Relaxed structures: SrAgSi3

In SrAgSi3, a fraction x of the Ag atoms was replaced by Ni. Every composition used one cell of 10 atoms with 2 of these sites, and the atoms and the lattice relaxed.

SrAgSi3 (Fmm2), relaxed in r2SCAN (our DFT code):
{"group": "Fmm2", "cell": {"a": 6.207, "b": 6.211, "c": 10.236}, "sites": [["Ag", "4a", 0, 0, 0.3666], ["Si", "4a", 0, 0, 0.6166], ["Si", "8b", 0.25, 0.25, 0.2363], ["Sr", "4a", 0, 0, 0.993]]}

SrAgSi3 (Fmm2), relaxed in PBEsol (our DFT code):
{"group": "Fmm2", "cell": {"a": 6.167, "b": 6.173, "c": 10.101}, "sites": [["Ag", "4a", 0, 0, 0.3661], ["Si", "4a", 0, 0, 0.6153], ["Si", "8b", 0.25, 0.25, 0.2366], ["Sr", "4a", 0, 0, 0.9943]]}

SrAgSi3 (Fmm2), relaxed in SG4 (VASP):
{"group": "Fmm2", "cell": {"a": 6.153, "b": 6.158, "c": 10.103}, "sites": [["Ag", "4a", 0, 0, 0.3665], ["Si", "4a", 0, 0, 0.6156], ["Si", "8b", 0.25, 0.25, 0.2364], ["Sr", "4a", 0, 0, 0.994]]}

SrAgSi3 (started in Fmm2), relaxed in HISS (our DFT code):
{"group": "I4mm", "cell": {"a": 4.345, "c": 10.379}, "sites": [["Ag", "2a", 0, 0, 0.3693], ["Si", "2a", 0, 0, 0.6156], ["Si", "4b", 0, 0.5, 0.2352], ["Sr", "2a", 0, 0, 0.9935]]}

SrAgSi3 (Fmm2), relaxed in HSE06 (our DFT code):
{"group": "Fmm2", "cell": {"a": 6.176, "b": 6.178, "c": 10.352}, "sites": [["Ag", "4a", 0, 0, 0.3684], ["Si", "4a", 0, 0, 0.6157], ["Si", "8b", 0.25, 0.25, 0.2356], ["Sr", "4a", 0, 0, 0.9935]]}

Sr2NiAgSi6 (Amm2), relaxed in PBEsol (our DFT code):
{"group": "Amm2", "cell": {"a": 6.072, "b": 6.034, "c": 9.809}, "sites": [["Ag", "2a", 0, 0, 0.6407], ["Ni", "2b", 0.5, 0, 0.1427], ["Si", "2a", 0, 0, 0.3849], ["Si", "2b", 0.5, 0, 0.9029], ["Si", "8f", 0.2692, 0.2349, 0.2566], ["Sr", "2a", 0, 0, 0.9968], ["Sr", "2b", 0.5, 0, 0.5081]]}

Sr2NiAgSi6 (Amm2), relaxed in SG4 (VASP):
{"group": "Amm2", "cell": {"a": 6.061, "b": 6.021, "c": 9.814}, "sites": [["Ag", "2a", 0, 0, 0.6405], ["Ni", "2b", 0.5, 0, 0.1422], ["Si", "2a", 0, 0, 0.3847], ["Si", "2b", 0.5, 0, 0.9023], ["Si", "8f", 0.2692, 0.2353, 0.2568], ["Sr", "2a", 0, 0, 0.9974], ["Sr", "2b", 0.5, 0, 0.5082]]}

Sr2NiAgSi6 (Amm2), relaxed in HISS (our DFT code):
{"group": "Amm2", "cell": {"a": 6.044, "b": 6.0, "c": 10.019}, "sites": [["Ag", "2a", 0, 0, 0.6384], ["Ni", "2b", 0.5, 0, 0.1426], ["Si", "2a", 0, 0, 0.3842], ["Si", "2b", 0.5, 0, 0.9018], ["Si", "8f", 0.2711, 0.2335, 0.2573], ["Sr", "2a", 0, 0, 0.9964], ["Sr", "2b", 0.5, 0, 0.5096]]}

Sr2NiAgSi6 (Amm2), relaxed in HSE06 (our DFT code):
{"group": "Amm2", "cell": {"a": 6.082, "b": 6.043, "c": 9.99}, "sites": [["Ag", "2a", 0, 0, 0.6393], ["Ni", "2b", 0.5, 0, 0.1431], ["Si", "2a", 0, 0, 0.3842], ["Si", "2b", 0.5, 0, 0.9018], ["Si", "8f", 0.2704, 0.2336, 0.257], ["Sr", "2a", 0, 0, 0.9965], ["Sr", "2b", 0.5, 0, 0.5094]]}

SrNiSi3 (Fmm2), relaxed in r2SCAN (our DFT code):
{"group": "Fmm2", "cell": {"a": 5.9, "b": 5.907, "c": 9.77}, "sites": [["Ni", "4a", 0, 0, 0.6458], ["Si", "4a", 0, 0, 0.4032], ["Si", "8b", 0.25, 0.25, 0.2511], ["Sr", "4a", 0, 0, 0.0001]]}

SrNiSi3 (Fmm2), relaxed in PBEsol (our DFT code):
{"group": "Fmm2", "cell": {"a": 5.863, "b": 5.87, "c": 9.682}, "sites": [["Ni", "4a", 0, 0, 0.6453], ["Si", "4a", 0, 0, 0.4051], ["Si", "8b", 0.25, 0.25, 0.2508], ["Sr", "4a", 0, 0, 0.9993]]}

SrNiSi3 (Fmm2), relaxed in SG4 (VASP):
{"group": "Fmm2", "cell": {"a": 5.854, "b": 5.863, "c": 9.688}, "sites": [["Ni", "4a", 0, 0, 0.6449], ["Si", "4a", 0, 0, 0.4044], ["Si", "8b", 0.25, 0.25, 0.251], ["Sr", "4a", 0, 0, 0.9997]]}

SrNiSi3 (Fmm2), relaxed in HSE06 (our DFT code):
{"group": "Fmm2", "cell": {"a": 5.876, "b": 5.882, "c": 9.778}, "sites": [["Ni", "4a", 0, 0, 0.646], ["Si", "4a", 0, 0, 0.4039], ["Si", "8b", 0.25, 0.25, 0.2508], ["Sr", "4a", 0, 0, 0.9996]]}
